Relaxed structures from a DFT study of P on N's site in YAl3N4 (Cm)

They can include metastable forms and reference structures, such as a clean host or a free molecule. Learned potentials proposed many of the starting structures, and made any amorphous part.

A periodic cell (Al54N71PY18, charge +3, atomic moments summing to 0.6 μB), relaxed in r2SCAN:
144
Lattice="-6.4205 -3.2708 -10.0826 -5.9223 -11.4476 0.0128 -11.8446 6.5415 0.0256" pbc="T T T"
Y -12.328 -1.575 -10.057
Y -18.294 -9.702 -9.981
Y -18.285 -6.653 -9.953
Y -18.263 -3.329 -10.022
N -12.186 -9.831 -8.755
N -19.483 -8.188 -8.756
N -12.195 -6.547 -8.76
N -12.204 -13.087 -8.736
P -21.155 -8.186 -8.694
N -18.117 -5.003 -8.678
N -12.196 -3.238 -8.748
N -18.122 -1.662 -8.705
N -12.196 0.105 -8.711
N -18.138 1.61 -8.711
N -15.429 -9.839 -8.643
N -9.527 -8.168 -8.614
N -15.438 -6.527 -8.632
N -9.538 -4.911 -8.624
N -15.455 -3.288 -8.59
N -9.538 -1.632 -8.632
N -21.355 -4.867 -8.532
N -15.436 -0.044 -8.546
Al -10.496 -9.761 -7.997
Al -10.497 -6.547 -8.016
Al -16.391 -4.905 -7.951
Al -10.492 -3.275 -7.999
Al -16.426 -1.689 -7.955
Al -10.469 -0.008 -7.982
Al -10.637 -12.808 -7.847
Al -15.718 -8.188 -7.766
Al -16.57 1.347 -7.825
Al -13.62 -9.909 -7.629
Al -13.614 -6.462 -7.628
Al -19.591 -4.91 -7.551
Al -7.794 -4.913 -7.625
Al -13.673 -3.249 -7.636
Al -7.786 -1.667 -7.642
Al -19.611 -1.639 -7.593
Al -13.658 0.003 -7.572
Al -18.911 -8.189 -7.007
N -13.853 -8.188 -6.73
N -13.555 -4.874 -6.654
N -13.56 -11.483 -6.631
N -7.679 -6.551 -6.623
N -19.481 -3.272 -6.6
N -7.643 -3.277 -6.648
N -13.518 -1.637 -6.634
N -19.37 -6.474 -6.456
N -13.45 1.55 -6.451
N -17.091 -8.185 -6.32
N -11.169 -6.583 -6.16
N -11.144 -9.788 -6.136
N -16.907 -4.837 -6.075
N -11.039 -3.3 -6.133
N -16.99 -1.616 -6.091
N -5.178 -1.592 -6.058
N -10.976 -0.066 -6.108
N -17.056 1.583 -6.033
Al -12.022 -8.189 -5.599
Al -11.949 -4.901 -5.626
Al -6.053 -3.275 -5.593
Al -17.87 -3.231 -5.572
Al -11.911 -1.676 -5.604
Al -11.982 -11.431 -5.538
Al -6.089 -6.577 -5.54
Al -17.819 -6.351 -5.455
Al -11.903 1.422 -5.444
Y -9.229 -6.548 -5.055
Y -9.178 -9.816 -5.039
Y -14.977 -4.876 -4.987
Y -9.129 -3.294 -5.019
Y -15.037 -1.597 -5.038
Y -3.217 -1.636 -5.011
Y -9.075 -0.051 -4.982
Y -15.095 1.64 -5.004
Y -15.216 -8.21 -4.929
N -8.97 -11.434 -3.671
N -9.022 -8.172 -3.704
N -14.892 -6.565 -3.685
N -9.018 -4.937 -3.676
N -14.872 -3.215 -3.679
N -14.891 0.016 -3.655
N -8.988 1.611 -3.654
N -14.89 3.26 -3.665
N -12.255 -8.209 -3.605
N -12.249 -4.908 -3.603
N -6.322 -3.287 -3.568
N -18.177 -3.242 -3.568
N -8.987 -1.683 -3.636
N -12.197 -1.612 -3.584
N -6.338 -0.003 -3.559
N -18.124 -6.558 -3.538
N -6.332 -6.557 -3.542
N -12.172 1.627 -3.513
Al -7.32 -8.17 -2.964
Al -13.15 -6.591 -2.99
Al -13.139 -3.208 -2.981
Al -19.108 -4.875 -2.906
Al -7.303 -4.925 -2.948
Al -7.277 -1.664 -2.921
Al -13.191 -0.008 -2.911
Al -7.278 1.619 -2.923
Al -13.194 3.26 -2.923
Al -10.479 -8.19 -2.567
Al -16.4 -6.556 -2.587
Al -10.5 -4.913 -2.57
Al -4.539 -3.278 -2.579
Al -16.419 -3.218 -2.644
Al -16.389 0.005 -2.559
Al -4.546 -0.003 -2.585
Al -10.472 -1.651 -2.54
Al -10.441 1.6 -2.506
N -16.288 -4.882 -1.748
N -10.357 -9.826 -1.587
N -10.419 -6.549 -1.558
N -4.424 -4.908 -1.597
N -16.26 -1.64 -1.58
N -4.401 -1.634 -1.616
N -10.332 3.282 -1.581
N -10.407 -3.297 -1.532
N -10.343 -0.022 -1.541
N -7.878 -8.182 -1.101
N -13.69 -6.584 -1.149
N -7.883 -4.918 -1.085
N -13.67 -3.216 -1.136
N -7.839 -1.649 -1.058
N -13.753 0.001 -1.05
N -1.856 0.004 -1.07
N -7.841 1.629 -1.057
N -13.764 3.264 -1.069
Al -14.598 -4.889 -0.984
Al -8.73 -9.827 -0.567
Al -8.758 -6.557 -0.601
Al -2.813 -4.91 -0.573
Al -8.741 -3.271 -0.582
Al -14.639 -1.635 -0.588
Al -2.788 -1.633 -0.579
Al -8.713 3.274 -0.583
Al -8.722 -0.014 -0.534
Y -5.947 -8.187 -0.044
Y -17.653 -4.926 0.005
Y -5.946 -4.912 -0.02
Y -5.894 -1.616 -0.006
Y -11.854 3.234 0.011

A periodic cell (Al27N35PY9), relaxed in r2SCAN:
72
Lattice="0 -9.8123 0 9.1326 0 5.0285 -8.6343 -4.9061 5.0669" pbc="T T T"
N 0.04 -8.124 1.368
N 0.112 -4.916 1.409
N 0.04 -1.708 1.365
Al 1.825 -4.913 2.133
Al 1.689 -7.967 2.181
Al 1.688 -1.859 2.182
Al -1.394 -8.175 2.514
Al -1.377 -4.918 2.514
Al -1.393 -1.661 2.514
N -1.231 -9.824 3.466
N 4.853 -8.154 3.523
N -1.29 -6.547 3.523
N 4.717 -4.918 3.463
N -1.29 -3.29 3.524
N 4.855 -1.684 3.525
N -4.651 -6.577 3.869
N -4.648 -3.244 3.869
N -4.644 -9.818 3.97
N 1.208 -8.137 4.019
N 1.232 -4.912 4.005
N 1.205 -1.688 4.019
N 7.288 -0.008 4.018
Al -5.518 -4.911 4.14
Al -5.531 -11.45 4.467
Al 0.365 -9.819 4.498
Al -5.531 -8.187 4.467
Al 6.326 -4.913 4.488
Al 6.42 -8.158 4.564
Al 0.328 -6.531 4.554
Al 0.328 -3.295 4.554
Al 6.423 -1.669 4.566
Y 3.214 -8.205 4.976
Y 3.189 -4.915 5.045
Y 3.212 -1.627 4.975
Y -2.806 -13.132 5.121
Y -8.621 -11.416 5.067
Y -2.723 -9.822 5.07
Y -8.62 -8.227 5.065
Y -2.806 -6.512 5.12
Y -8.486 -4.915 5.139
N 3.359 -6.59 6.34
N 3.361 -3.241 6.34
N -2.577 -11.462 6.414
N 3.344 -9.822 6.361
N -2.577 -8.182 6.414
N 0.086 -9.82 6.525
N 6.03 -8.198 6.532
N 0.125 -6.583 6.549
P -5.725 -4.913 6.518
N -2.357 -4.916 6.45
N 6.014 -4.915 6.501
N 6.031 -1.631 6.533
N -5.836 -11.401 6.578
N -5.836 -8.237 6.577
N 0.126 -3.245 6.55
Al 5.043 -9.82 7.128
Al 5.071 -6.583 7.08
Al 5.071 -3.245 7.08
Al -0.868 -11.454 7.157
Al -0.868 -8.187 7.156
Al -0.702 -4.914 7.209
Al 1.871 -6.603 7.449
Al 1.872 -3.232 7.448
Al 1.867 -9.824 7.479
Al -4.025 -11.458 7.562
Al -4.025 -8.189 7.561
Al -3.62 -4.92 7.75
N 1.939 -4.918 8.339
N 2.002 -11.448 8.479
N 2.003 -8.2 8.478
N -1.398 -11.426 9.031
N -1.398 -8.213 9.031

A periodic cell (Al54N71PY18), relaxed in r2SCAN:
144
Lattice="-6.4205 -3.2708 -10.0826 -5.9223 -11.4476 0.0128 -11.8446 6.5415 0.0256" pbc="T T T"
Y -18.336 -9.782 -10.046
Y -24.038 -8.181 -10.007
Y -18.333 -6.579 -10.038
N -12.264 -13.02 -8.737
N -12.168 -9.802 -8.732
N -17.92 -8.184 -8.72
N -12.17 -6.536 -8.74
N -18.096 -4.937 -8.71
N -12.187 -3.256 -8.739
N -18.122 -1.662 -8.723
N -12.18 0.027 -8.727
N -18.199 1.561 -8.728
N -15.375 -9.835 -8.595
P -21.26 -8.186 -8.62
N -9.51 -8.155 -8.628
N -15.376 -6.532 -8.587
N -9.54 -4.9 -8.622
N -21.361 -4.836 -8.579
N -15.438 -3.295 -8.6
N -9.539 -1.631 -8.617
N -15.45 -0.081 -8.579
Al -10.468 -9.767 -7.993
Al -16.264 -8.183 -7.99
Al -10.476 -6.536 -7.997
Al -16.385 -4.928 -7.972
Al -10.487 -3.264 -7.991
Al -16.418 -1.69 -7.983
Al -10.469 0.013 -7.985
Al -10.616 -12.859 -7.918
Al -16.553 1.403 -7.909
Al -13.639 -9.823 -7.614
Al -13.634 -6.53 -7.618
Al -19.574 -4.907 -7.59
Al -7.805 -4.919 -7.631
Al -13.665 -3.27 -7.629
Al -19.6 -1.64 -7.605
Al -7.796 -1.622 -7.63
Al -13.65 -0.01 -7.604
Al -19.14 -8.186 -7.369
N -13.52 -4.897 -6.65
N -7.639 -3.269 -6.656
N -13.547 -11.436 -6.61
N -13.54 -8.175 -6.642
N -7.667 -6.559 -6.629
N -19.466 -3.275 -6.619
N -13.52 -1.645 -6.637
N -13.441 1.576 -6.553
N -19.363 -6.498 -6.549
N -11.037 -9.806 -6.115
N -17.008 -8.186 -6.113
N -11.057 -6.543 -6.134
N -16.926 -4.883 -6.095
N -11.032 -3.274 -6.125
N -16.992 -1.636 -6.111
N -5.167 -1.591 -6.082
N -10.996 -0.025 -6.11
N -17.044 1.583 -6.066
Al -11.952 -11.419 -5.558
Al -11.928 -8.181 -5.611
Al -6.067 -6.573 -5.577
Al -11.922 -4.901 -5.623
Al -17.854 -3.27 -5.595
Al -6.036 -3.269 -5.619
Al -11.913 -1.641 -5.611
Al -17.799 -6.494 -5.519
Al -11.881 1.573 -5.522
Y -15.053 -8.209 -5.052
Y -15.047 -1.601 -5.061
Y -15.06 1.65 -5.076
Y -9.105 -9.822 -5.019
Y -20.953 -6.541 -5.036
Y -9.157 -6.543 -5.019
Y -14.998 -4.893 -5.033
Y -9.118 -3.279 -5.021
Y -9.094 -0.025 -5
N -8.964 -11.47 -3.675
N -8.999 -8.179 -3.682
N -14.905 -6.57 -3.731
N -9.004 -4.91 -3.663
N -14.902 -3.228 -3.725
N -8.981 -1.661 -3.655
N -14.91 0.034 -3.695
N -8.981 1.634 -3.677
N -14.91 3.265 -3.705
N -12.22 -8.199 -3.585
N -6.337 -6.55 -3.562
N -12.24 -4.905 -3.597
N -18.184 -3.258 -3.578
N -6.319 -3.277 -3.57
N -12.215 -1.612 -3.588
N -6.32 0.003 -3.556
N -18.156 -6.557 -3.548
N -12.211 1.629 -3.533
Al -13.178 -6.582 -3.007
Al -13.178 -3.225 -3.006
Al -13.209 3.262 -2.951
Al -7.299 -8.176 -2.947
Al -19.1 -4.911 -2.897
Al -7.294 -4.909 -2.936
Al -7.274 -1.648 -2.929
Al -13.206 0.01 -2.946
Al -7.275 1.633 -2.939
Al -10.465 -8.189 -2.56
Al -16.401 -6.569 -2.624
Al -10.486 -4.905 -2.555
Al -4.536 -3.271 -2.597
Al -16.418 -3.24 -2.646
Al -10.467 -1.638 -2.556
Al -16.396 0.012 -2.585
Al -4.535 -0.01 -2.591
Al -10.454 1.628 -2.562
N -16.308 -4.899 -1.737
N -10.322 -9.834 -1.588
N -10.387 -6.551 -1.562
N -4.437 -4.908 -1.609
N -10.381 -3.268 -1.551
N -16.281 -1.636 -1.612
N -4.4 -1.637 -1.607
N -10.335 0 -1.574
N -10.346 3.278 -1.6
N -13.764 -6.576 -1.191
N -13.757 -3.232 -1.188
N -7.868 -8.174 -1.087
N -7.869 -4.911 -1.072
N -7.838 -1.644 -1.065
N -13.772 0.002 -1.082
N -1.839 -0.001 -1.055
N -7.834 1.634 -1.072
N -13.789 3.263 -1.094
Al -14.632 -4.902 -0.903
Al -8.703 -9.83 -0.554
Al -8.757 -6.547 -0.555
Al -2.823 -4.909 -0.588
Al -14.667 -1.633 -0.599
Al -2.781 -1.623 -0.576
Al -8.721 -0.007 -0.551
Al -8.737 3.266 -0.592
Al -8.744 -3.269 -0.545
Y -5.941 -8.142 -0.029
Y -5.934 -4.896 0.005
Y -5.897 -1.626 0.004
Y -11.848 -0.035 0.021
Y -5.897 1.656 0.009
Y -11.873 3.224 -0.019

A periodic cell (Al27N35PY9, charge -2), relaxed in r2SCAN:
72
Lattice="0 -9.8123 0 9.1326 0 5.0285 -8.6343 -4.9061 5.0669" pbc="T T T"
N 0.063 -8.104 1.375
N 0.118 -4.858 1.421
N 0.059 -1.723 1.377
N 2.818 -6.445 1.614
Al 1.707 -7.953 2.213
Al 1.812 -4.816 2.23
Al 1.696 -1.922 2.271
Al -1.426 -8.15 2.486
Al -1.361 -4.9 2.542
Al -1.371 -1.652 2.534
N 2.87 -3.32 2.748
Al 4.749 -3.292 2.708
N -1.299 -9.778 3.458
N 4.938 -8.15 3.499
N -1.378 -6.562 3.54
N 4.939 -4.992 3.539
N -1.339 -3.272 3.549
N 5.022 -1.615 3.585
N -4.651 -6.527 3.696
N -4.607 -9.83 3.783
N -4.673 -3.236 3.797
N 1.185 -8.134 4.032
N 1.046 -11.428 4.067
N 1.053 -4.958 4.077
Al -5.518 -4.918 4.067
Al -5.602 -8.178 4.197
Al -5.51 -11.4 4.28
Al 0.292 -9.786 4.509
Al 6.504 -8.146 4.537
Al 6.476 -4.923 4.541
Al 0.246 -6.551 4.576
Al 0.27 -3.282 4.577
Al 6.545 -1.651 4.6
Y 3.15 -4.835 4.819
Y 3.171 -1.681 4.765
Y 3.243 -8.191 4.915
Y -8.411 -8.204 5.017
Y -2.867 -13.131 5.111
Y -8.497 -11.379 5.085
Y -2.8 -9.781 5.069
Y -2.94 -6.54 5.139
Y -8.404 -4.917 5.159
N 3.372 -9.878 6.207
N 3.373 -6.505 6.182
N 3.374 -3.239 6.24
N -2.55 -11.457 6.374
N 6.039 -8.175 6.446
N -2.34 -4.92 6.411
N 0.045 -9.816 6.489
N -2.573 -8.176 6.457
N 0.092 -6.566 6.526
P -5.696 -4.953 6.522
N 6.087 -4.889 6.487
N 0.124 -3.238 6.549
N 6.098 -1.641 6.509
Al 5.071 -9.848 6.989
Al 5.078 -6.519 6.954
Al 5.085 -3.238 7.001
Al -0.841 -11.446 7.139
Al -0.833 -8.174 7.17
Al -0.685 -4.907 7.184
Al 1.862 -9.833 7.299
Al 1.874 -6.553 7.287
Al 1.892 -3.231 7.369
Al -3.937 -11.44 7.591
Al -3.529 -4.913 7.771
N 1.959 -8.191 8.153
N 1.94 -4.907 8.285
N 2.003 -11.426 8.378
N -1.261 -11.443 9.036
N -1.286 -8.204 9.049
N -1.245 -4.887 9.078

A periodic cell (Al27N35PY9, charge -1, atomic moments summing to 0.5 μB), relaxed in r2SCAN:
72
Lattice="0 -9.8123 0 9.1326 0 5.0285 -8.6343 -4.9061 5.0669" pbc="T T T"
Y 0.174 -0.034 0.095
N 0.051 -8.146 1.382
N 0.086 -4.923 1.397
N 0.038 -1.735 1.386
Al 1.808 -4.947 2.111
Al 1.71 -7.947 2.208
Al 1.689 -1.884 2.197
Al -1.387 -8.213 2.522
Al -1.387 -4.939 2.514
Al -1.418 -1.698 2.512
Al 4.506 -6.6 2.578
N -1.27 -9.872 3.477
N 4.925 -8.258 3.532
N -1.295 -6.572 3.513
N 4.776 -4.903 3.452
N -1.326 -3.312 3.541
N 4.869 -1.724 3.515
N -4.653 -3.285 3.844
N -4.64 -9.846 3.933
N -4.657 -6.609 3.863
N 1.141 -8.206 4.029
N 1.185 -4.93 3.988
N 1.197 -1.725 4.029
Al -5.519 -4.944 4.139
Al -5.55 -11.475 4.401
Al -5.531 -8.23 4.429
Al 0.334 -9.869 4.504
Al 0.322 -6.572 4.544
Al 6.353 -4.95 4.486
Al 6.453 -8.215 4.576
Al 0.304 -3.327 4.554
Al 6.432 -1.712 4.557
Y 3.205 -8.22 4.892
Y 3.18 -5.006 4.96
Y 3.222 -1.673 4.969
Y -8.561 -11.445 5.072
Y -2.754 -9.886 5.1
Y -8.609 -8.237 5.06
Y -2.807 -6.551 5.097
Y -2.844 -13.166 5.154
N 3.342 -9.855 6.328
N 3.363 -6.641 6.335
N 3.352 -3.314 6.299
N -5.913 -11.401 6.409
N -2.568 -8.21 6.391
N -2.346 -4.975 6.44
N -2.631 -11.514 6.471
N 0.056 -9.871 6.521
N 6.048 -8.234 6.532
N 0.133 -6.623 6.542
N 6.02 -4.953 6.495
P -5.729 -4.926 6.529
N 0.106 -3.292 6.544
N 6.02 -1.677 6.508
N -5.841 -8.259 6.585
Al 5.037 -9.845 7.099
Al -0.864 -8.224 7.146
Al 5.067 -6.623 7.063
Al 5.053 -3.299 7.055
Al -0.897 -11.506 7.18
Al -0.696 -4.964 7.208
Al 1.859 -9.862 7.433
Al 1.881 -6.641 7.429
Al 1.867 -3.286 7.408
Al -4.004 -8.215 7.555
Al -3.598 -4.977 7.747
N 1.938 -4.958 8.335
N 1.988 -11.491 8.408
N 1.998 -8.246 8.46
N -1.373 -8.244 9.024
N -1.361 -11.472 9.062
N -1.302 -4.976 9.091

A periodic cell (Al27N35PY9, charge +4), relaxed in HSE06:
72
Lattice="0 -9.8123 0 9.1326 0 5.0285 -8.6343 -4.9061 5.0669" pbc="T T T"
Y -0.057 -9.812 0.073
N 0.133 -8.164 1.366
N 0.177 -4.909 1.383
N 0.124 -1.648 1.366
Al 1.853 -4.905 2.151
Al 1.641 -7.844 2.288
Al 1.639 -1.95 2.289
Al -1.35 -8.17 2.524
Al -1.342 -4.903 2.462
Al -1.351 -1.646 2.53
Al 5.323 -9.818 3.037
N 4.755 -4.904 3.405
N -1.227 -9.81 3.47
N -1.26 -6.519 3.498
N -1.273 -3.299 3.51
N 4.854 -8.117 3.563
N 4.854 -1.701 3.576
N -4.615 -6.557 3.847
Al -5.582 -4.907 3.888
N -4.624 -3.252 3.851
N -4.603 -9.81 3.957
N 1.284 -4.905 4.006
N 1.22 -11.49 4.056
N 1.231 -8.135 4.053
Al -5.501 -11.438 4.386
Al -5.497 -8.182 4.382
Al 6.362 -4.905 4.45
Al 0.356 -9.812 4.519
Al 0.349 -6.508 4.533
Al 0.342 -3.305 4.534
Al 6.407 -8.009 4.579
Al 6.406 -1.807 4.589
Y 3.231 -8.18 5.021
Y 3.258 -4.905 5.026
Y 3.222 -1.639 5.02
Y -8.574 -11.422 5.06
Y -2.704 -9.807 5.088
Y -8.57 -8.205 5.062
Y -2.777 -6.459 5.078
Y -2.793 -3.346 5.09
P -5.508 -4.952 6.279
N -3.908 -4.919 6.344
N -2.576 -11.526 6.367
N 3.388 -9.816 6.357
N -2.576 -8.087 6.365
N 3.391 -6.545 6.369
N 3.388 -3.272 6.372
N 0.077 -9.81 6.507
N 6.099 -8.182 6.498
N 0.09 -6.563 6.489
N 6.057 -4.905 6.457
N 0.089 -3.249 6.491
N 6.103 -1.631 6.508
N -5.808 -11.471 6.581
N -5.81 -8.14 6.579
Al -0.868 -11.437 7.129
Al 5.095 -9.813 7.114
Al -0.869 -8.184 7.13
Al 5.136 -6.565 7.051
Al 5.133 -3.246 7.057
Al 1.875 -12.956 7.396
Al 1.879 -9.811 7.448
Al 1.876 -6.668 7.392
Al -0.162 -4.906 7.353
Al -3.997 -11.458 7.543
Al -3.997 -8.161 7.544
N 1.702 -4.907 8.259
N 2.003 -11.423 8.453
N 2.006 -8.199 8.452
N -1.481 -4.909 8.821
N -1.341 -11.402 9.004
N -1.337 -8.221 9.006

A periodic cell (Al27N35PY9, charge +3, net moment 1 μB), relaxed in HSE06:
72
Lattice="0 -9.8123 0 9.1326 0 5.0285 -8.6343 -4.9061 5.0669" pbc="T T T"
Y -0.034 -9.817 0.074
N 0.129 -8.162 1.36
N 0.161 -4.908 1.385
N 0.127 -1.657 1.359
Al 1.86 -4.907 2.128
Al 1.709 -7.903 2.23
Al 1.707 -1.91 2.23
Al -1.338 -8.165 2.522
Al -1.351 -4.91 2.463
Al -1.338 -1.657 2.523
Al 5.317 -9.816 2.996
N 4.767 -4.908 3.415
N -1.221 -9.816 3.461
N -1.279 -6.518 3.506
N -1.282 -3.304 3.508
N 4.863 -8.114 3.56
N 4.865 -1.705 3.563
N -4.634 -6.56 3.846
N -4.634 -3.249 3.846
N -4.593 -9.811 3.952
N 1.234 -8.13 4.02
Al -5.585 -4.906 3.976
N 1.281 -4.905 3.991
N 1.231 -1.682 4.019
Al -5.497 -11.432 4.412
Al -5.497 -8.191 4.412
Al 0.375 -9.812 4.49
Al 0.351 -6.511 4.507
Al 6.37 -4.907 4.452
Al 0.349 -3.301 4.508
Al 6.41 -8.015 4.58
Al 6.412 -1.798 4.582
Y 3.229 -8.194 4.996
Y 3.249 -4.91 5.013
Y 3.226 -1.626 4.995
Y -8.564 -11.413 5.064
Y -2.693 -9.813 5.081
Y -8.564 -8.216 5.062
Y -2.809 -6.463 5.093
Y -2.811 -3.35 5.097
N 3.389 -6.559 6.346
N -3.922 -4.91 6.317
N 3.39 -3.261 6.346
N -2.57 -11.52 6.369
N 3.389 -9.817 6.352
N -2.57 -8.105 6.368
P -5.58 -4.908 6.372
N 0.089 -9.812 6.493
N 6.102 -8.182 6.503
N 0.102 -6.57 6.484
N 6.047 -4.908 6.458
N 0.102 -3.244 6.486
N 6.106 -1.633 6.506
N -5.803 -11.427 6.565
N -5.804 -8.196 6.564
Al -0.858 -11.436 7.128
Al 5.097 -9.814 7.109
Al -0.859 -8.188 7.127
Al 5.12 -6.569 7.055
Al 5.122 -3.247 7.056
Al -0.155 -4.908 7.34
Al 1.897 -12.961 7.396
Al 1.887 -9.817 7.449
Al 1.896 -6.67 7.396
Al -4.003 -11.452 7.537
Al -4.003 -8.176 7.536
N 1.711 -4.91 8.25
N 2.016 -11.427 8.454
N 2.016 -8.206 8.452
N -1.472 -4.906 8.816
N -1.332 -11.405 9.005
N -1.332 -8.22 9.004

A periodic cell (Al27N35PY9, charge +2), relaxed in HSE06:
72
Lattice="0 -9.8123 0 9.1326 0 5.0285 -8.6343 -4.9061 5.0669" pbc="T T T"
Y 0.011 -9.814 0.097
N 0.109 -8.146 1.368
N 0.145 -4.907 1.395
N 0.11 -1.669 1.367
Al 1.858 -4.905 2.123
Al 1.759 -7.941 2.183
Al 1.759 -1.868 2.183
Al -1.343 -8.154 2.529
Al -1.362 -4.908 2.477
Al -1.342 -1.662 2.528
Al 5.309 -9.814 2.961
N 4.764 -4.908 3.431
N -1.226 -9.814 3.462
N -1.296 -6.51 3.52
N -1.297 -3.305 3.518
N 4.873 -8.111 3.569
N 4.874 -1.706 3.568
N -4.658 -6.563 3.852
N -4.653 -3.243 3.851
N -4.595 -9.809 3.952
N 1.222 -8.122 4.002
N 1.272 -4.903 3.994
N 1.222 -1.685 4.002
Al -5.585 -4.903 4.076
Al -5.504 -11.425 4.439
Al -5.506 -8.197 4.438
Al 0.379 -9.811 4.474
Al 0.345 -6.514 4.501
Al 6.365 -4.905 4.464
Al 0.344 -3.295 4.5
Al 6.416 -8.026 4.587
Al 6.418 -1.785 4.587
Y 3.216 -8.198 4.974
Y 3.237 -4.909 5.017
Y 3.215 -1.619 4.973
Y -8.566 -11.412 5.074
Y -2.694 -9.814 5.082
Y -8.566 -8.215 5.074
Y -2.839 -6.471 5.11
Y -2.834 -3.344 5.113
N 3.382 -9.815 6.344
N 3.383 -6.572 6.33
N -3.917 -4.906 6.292
N 3.385 -3.247 6.33
N -2.569 -11.507 6.383
N -2.569 -8.119 6.381
N 0.092 -9.812 6.495
N 6.092 -8.178 6.514
N 0.107 -6.57 6.495
P -5.65 -4.904 6.466
N 6.033 -4.906 6.468
N 0.107 -3.241 6.495
N 6.095 -1.631 6.515
N -5.805 -11.388 6.559
N -5.805 -8.234 6.559
Al -0.857 -11.435 7.135
Al 5.088 -9.812 7.111
Al -0.857 -8.187 7.134
Al 5.102 -6.568 7.065
Al 5.105 -3.243 7.065
Al 1.911 -12.962 7.406
Al 1.888 -9.815 7.449
Al 1.911 -6.667 7.407
Al -0.15 -4.906 7.353
Al -4.012 -11.448 7.541
Al -4.011 -8.181 7.54
N 1.726 -4.908 8.253
N 2.016 -11.423 8.46
N 2.015 -8.208 8.459
N -1.46 -4.905 8.832
N -1.334 -11.402 9.015
N -1.334 -8.22 9.014

A periodic cell (Al27N35PY9), relaxed in HSE06:
72
Lattice="0 -9.8123 0 9.1326 0 5.0285 -8.6343 -4.9061 5.0669" pbc="T T T"
N 0.045 -8.123 1.363
N 0.115 -4.916 1.399
N 0.041 -1.708 1.36
Al 1.825 -4.915 2.135
Al 1.688 -7.967 2.188
Al 1.686 -1.86 2.186
Al -1.389 -8.171 2.508
Al -1.369 -4.917 2.509
Al -1.39 -1.661 2.509
N -1.234 -9.822 3.464
N 4.846 -8.153 3.525
N -1.288 -6.545 3.525
N 4.715 -4.917 3.469
N -1.289 -3.29 3.524
N 4.845 -1.68 3.524
N -4.645 -6.576 3.873
N -4.646 -3.248 3.873
N -4.64 -9.817 3.968
N 1.211 -8.138 4.024
N 1.238 -4.912 4.009
N 1.209 -1.689 4.023
N 7.285 -0.009 4.017
Al -5.518 -4.914 4.149
Al -5.531 -11.449 4.459
Al 0.358 -9.82 4.498
Al -5.532 -8.189 4.461
Al 6.328 -4.914 4.487
Al 6.415 -8.158 4.563
Al 0.33 -6.531 4.556
Al 0.327 -3.296 4.555
Al 6.413 -1.671 4.562
Y 3.214 -8.202 4.983
Y 3.215 -1.629 4.981
Y -2.803 -13.127 5.119
Y -8.623 -11.423 5.068
Y -2.721 -9.823 5.07
Y -8.623 -8.224 5.068
Y -2.801 -6.513 5.12
Y -8.491 -4.916 5.143
Y 3.19 -4.917 5.052
N 3.361 -6.59 6.337
N 3.36 -3.243 6.338
N -2.578 -11.463 6.408
N 3.347 -9.823 6.352
N -2.578 -8.181 6.407
N -2.365 -4.916 6.445
N 0.086 -9.82 6.528
N 6.031 -8.195 6.53
P -5.738 -4.913 6.522
N 6.014 -4.913 6.501
N 6.032 -1.633 6.529
N -5.841 -11.405 6.58
N -5.842 -8.236 6.582
N 0.128 -6.582 6.551
N 0.127 -3.248 6.551
Al 5.046 -9.82 7.124
Al 5.073 -6.583 7.082
Al 5.072 -3.243 7.082
Al -0.868 -11.456 7.155
Al -0.869 -8.185 7.155
Al -0.709 -4.915 7.203
Al 1.874 -6.601 7.448
Al 1.873 -3.233 7.448
Al 1.873 -9.822 7.474
Al -4.02 -11.454 7.561
Al -4.019 -8.192 7.561
Al -3.62 -4.917 7.75
N 1.939 -4.917 8.343
N 1.997 -11.446 8.481
N 1.997 -8.199 8.482
N -1.393 -11.428 9.033
N -1.394 -8.212 9.033

A periodic cell (Al27N35PY9, charge +1, net moment 1 μB), relaxed in HSE06:
72
Lattice="0 -9.8123 0 9.1326 0 5.0285 -8.6343 -4.9061 5.0669" pbc="T T T"
N 0.072 -8.167 1.34
N 0.068 -1.671 1.341
N 0.123 -4.918 1.397
Al 1.83 -4.914 2.135
Al 1.688 -7.927 2.204
Al 1.687 -1.9 2.202
Al -1.369 -8.18 2.512
Al -1.368 -4.918 2.499
Al -1.37 -1.657 2.512
N -1.233 -9.824 3.465
N 4.838 -8.146 3.523
N -1.277 -6.55 3.505
N 4.724 -4.918 3.464
N -1.279 -3.288 3.508
N 4.84 -1.69 3.523
N 7.13 -9.821 3.949
N -4.658 -6.567 3.884
N -4.66 -3.256 3.881
N -4.634 -9.819 3.968
N 1.208 -8.134 4.021
N 1.243 -4.913 4.006
N 1.206 -1.693 4.021
Al -5.541 -4.913 4.139
Al -5.534 -11.446 4.45
Al 0.362 -9.821 4.495
Al -5.533 -8.194 4.452
Al 0.333 -6.528 4.544
Al 6.331 -4.915 4.49
Al 0.332 -3.3 4.545
Al 6.384 -8.078 4.605
Al 6.386 -1.753 4.606
Y 3.205 -8.203 4.983
Y 3.198 -4.917 5.045
Y 3.204 -1.63 4.981
Y 9.129 -0.015 5.029
Y -2.804 -13.119 5.096
Y -8.598 -11.425 5.07
Y -2.717 -9.823 5.077
Y -8.598 -8.223 5.069
Y -2.799 -6.53 5.095
N 3.354 -9.824 6.349
N 3.358 -6.585 6.344
N 3.357 -3.249 6.343
N -2.576 -11.469 6.408
N -2.575 -8.178 6.409
N -2.39 -4.918 6.402
N 0.085 -9.821 6.519
N 6.04 -8.186 6.538
N 0.123 -6.58 6.539
P -5.808 -4.913 6.525
N 6.014 -4.915 6.5
N 0.123 -3.251 6.54
N 6.039 -1.644 6.539
N -5.84 -11.4 6.581
N -5.841 -8.241 6.58
Al 5.048 -9.821 7.129
Al 5.067 -6.572 7.09
Al -0.693 -4.916 7.119
Al 5.066 -3.257 7.089
Al -0.868 -11.452 7.153
Al -0.867 -8.191 7.153
Al 1.87 -6.604 7.448
Al 1.87 -3.232 7.448
Al 1.872 -9.824 7.466
Al -4.023 -11.451 7.552
Al -4.023 -8.197 7.551
Al -3.271 -4.918 7.963
N 1.896 -4.918 8.367
N 1.995 -11.443 8.472
N 1.997 -8.205 8.471
N -1.378 -11.422 9.041
N -1.378 -8.221 9.041
